Relaxed surfaces of ThPa3V4NbSi3O28 (P1)

Miller indices refer to the conventional cell with roughly a = 9.2 Å, b = 9.1 Å, c = 9.2 Å, alpha = 90.3°, beta = 90.4°, gamma = 89.9°. A slab's termination, or an adsorbate's site, needn't be the most stable one. Unless it was free, the lattice is the bulk crystal's, which may come from another functional.

A (001) slab with H added as an adsorbate (1 H, 1 Nb, 28 O, 3 Pa, 3 Si, 1 Th and 4 V atoms, net moment 1 μB), relaxed in r2SCAN+U with the first 12 atoms held:
41
Lattice="9.1093 0 0 -0.0074 9.1877 0 0 0 25.4294" pbc="T T F"
O 0.734 0.827 6.747
O 4.809 4.069 6.787
O 7.234 4.307 7.953
V 5.59 3.829 8.141
V 1.027 1.192 8.256
O 0.785 2.89 8.479
O 2.758 0.753 8.585
O 5.406 2.134 8.647
Th 9.07 4.888 9.086
O 9.049 0.248 9.289
Pa 4.612 0.316 9.389
O 4.924 4.922 9.415
O 2.067 5.555 9.486
O 8.297 6.89 9.527
O 3.942 7.56 9.783
O 6.552 8.866 9.965
V 3.627 5.854 10.098
Si 8.097 8.384 10.07
O 8.494 4.076 11.185
O 4.046 1.095 11.311
O 8.601 8.452 11.643
O 3.683 5.521 11.864
Si 3.637 1.217 12.862
Nb 8.198 3.771 12.937
O 2.102 0.674 13.116
O 6.429 4.093 13.336
O 8.599 2.016 13.365
O 3.754 2.768 13.384
Pa 0.149 9.117 13.474
O 4.653 0.282 13.743
Pa 4.356 4.798 13.654
O 0.176 4.92 13.938
O 5.276 6.664 14.202
O 7.386 8.68 14.348
O 0.966 7.38 14.376
V 5.659 8.33 14.632
O 2.637 5.331 14.813
Si 1.112 5.854 14.908
O 5.382 8.506 16.178
O 0.506 5.679 16.406
H 1.103 5.818 17.142

A (001) slab with H added as an adsorbate (1 H, 1 Nb, 28 O, 3 Pa, 3 Si, 1 Th and 4 V atoms, net moment 1 μB), relaxed in r2SCAN+U with the first 12 atoms held:
41
Lattice="9.1093 0 0 -0.0074 9.1877 0 0 0 25.4294" pbc="T T F"
O 0.734 0.827 6.747
O 4.809 4.069 6.787
O 7.234 4.307 7.953
V 5.59 3.829 8.141
V 1.027 1.192 8.256
O 0.785 2.89 8.479
O 2.758 0.753 8.585
O 5.406 2.134 8.647
Th 9.07 4.888 9.086
O 9.049 0.248 9.289
Pa 4.612 0.316 9.389
O 4.924 4.922 9.415
O 2.07 5.605 9.291
O 8.29 6.889 9.516
O 3.956 7.555 9.776
V 3.589 5.853 10.022
O 6.55 8.87 9.95
Si 8.093 8.382 10.059
O 8.587 4.132 11.239
O 4.024 1.069 11.315
O 8.571 8.443 11.639
O 3.519 5.464 11.774
Si 3.58 1.187 12.855
Nb 8.15 3.777 12.954
O 2.043 0.648 13.092
O 6.348 4.067 13.204
O 8.542 2.014 13.36
O 3.684 2.739 13.372
Pa 0.09 9.11 13.477
Pa 4.274 4.776 13.553
O 4.58 0.261 13.762
O 0.009 4.9 14.103
O 5.214 6.635 14.098
O 7.319 8.659 14.328
O 0.899 7.364 14.362
V 5.596 8.282 14.6
O 2.562 5.299 14.721
Si 1.057 5.85 14.93
O 5.319 8.389 16.154
O 0.589 5.745 16.484
H 1.227 5.974 17.16

A (001) slab (1 Nb, 28 O, 3 Pa, 3 Si, 1 Th and 4 V atoms), relaxed in r2SCAN+U with the first 12 atoms held:
40
Lattice="9.1093 0 0 -0.0074 9.1877 0 0 0 25.4294" pbc="T T F"
O 0.734 0.827 6.747
O 4.809 4.069 6.787
O 7.234 4.307 7.953
V 5.59 3.829 8.141
V 1.027 1.192 8.256
O 0.785 2.89 8.479
O 2.758 0.753 8.585
O 5.406 2.134 8.647
Th 9.07 4.888 9.086
O 9.049 0.248 9.289
Pa 4.612 0.316 9.389
O 4.924 4.922 9.415
O 8.337 6.897 9.49
O 2.171 5.393 9.609
O 6.532 8.824 9.848
O 3.914 7.483 9.86
Si 8.095 8.38 10.065
V 3.678 5.825 10.192
O 8.342 4.008 11.021
O 4.051 1.045 11.278
O 8.506 8.462 11.632
O 3.781 5.489 11.859
Nb 8.115 3.692 12.814
Si 3.612 1.157 12.85
O 2.073 0.66 13.055
O 8.504 1.932 13.231
O 6.357 4.088 13.298
O 3.779 2.707 13.36
Pa 0.119 9.057 13.503
O 4.627 0.186 13.677
O 0.169 4.801 13.675
Pa 4.345 4.711 13.813
O 0.937 7.258 14.023
O 5.189 6.576 14.297
O 7.334 8.595 14.352
O 2.545 5.235 14.575
V 5.618 8.276 14.649
Si 0.968 5.778 14.816
O 0.388 5.729 16.225
O 5.332 8.552 16.168
